Relaxed structures from a DFT study of a 5-layer stack of MoS2 in AbA BcB CaC AcA CbC stacking; sites lettered from the bottom, anions in capitals

They can include metastable forms, forms that only their symmetry keeps from distorting, and reference structures, such as a clean host or a free molecule. Many lattices were held, and may come from another functional.

A free-standing sheet (5 Mo and 10 S atoms), relaxed in r2SCAN+rVV10:
15
Lattice="2.7463 -1.5856 0 2.7463 1.5856 0 0 0 43" pbc="T T F"
S 0 0 7.509
Mo 1.831 0 9.067
S 0 0 10.626
S 1.831 0 13.726
Mo 3.662 0 15.284
S 1.831 0 16.843
S 3.662 0 19.933
Mo 0 0 21.491
S 3.662 0 23.051
S 0 0 26.161
Mo 3.662 0 27.72
S 0 0 29.278
S 3.662 0 32.379
Mo 1.831 0 33.937
S 3.662 0 35.496

A free-standing sheet (5 Mo and 10 S atoms), relaxed in rev-vdW-DF2:
15
Lattice="2.7394 -1.5816 0 2.7394 1.5816 0 0 0 43" pbc="T T F"
S 0 0 7.596
Mo 1.826 0 9.167
S 0 0 10.739
S 1.826 0 13.757
Mo 3.653 0 15.328
S 1.826 0 16.901
S 3.653 0 19.918
Mo 0 0 21.489
S 3.653 0 23.062
S 0 0 26.103
Mo 3.653 0 27.676
S 0 0 29.248
S 3.653 0 32.267
Mo 1.826 0 33.838
S 3.653 0 35.41

A free-standing sheet (5 Mo and 10 S atoms), relaxed in optB86b-vdW:
15
Lattice="2.7376 -1.5805 0 2.7376 1.5805 0 0 0 43" pbc="T T F"
S 0 0 7.558
Mo 1.825 0 9.129
S 0 0 10.702
S 1.825 0 13.738
Mo 3.65 0 15.309
S 1.825 0 16.882
S 3.65 0 19.918
Mo 0 0 21.489
S 3.65 0 23.063
S 0 0 26.122
Mo 3.65 0 27.694
S 0 0 29.267
S 3.65 0 32.305
Mo 1.825 0 33.877
S 3.65 0 35.449

A free-standing sheet (5 Mo and 10 S atoms), relaxed in LDA:
15
Lattice="2.7023 -1.5602 0 2.7023 1.5602 0 0 0 43" pbc="T T F"
S 0 0 7.908
Mo 1.802 0 9.465
S 0 0 11.024
S 1.802 0 13.916
Mo 3.603 0 15.473
S 1.802 0 17.033
S 3.603 0 19.928
Mo 0 0 21.486
S 3.603 0 23.045
S 0 0 25.973
Mo 3.603 0 27.532
S 0 0 29.09
S 3.603 0 31.985
Mo 1.802 0 33.543
S 3.603 0 35.1
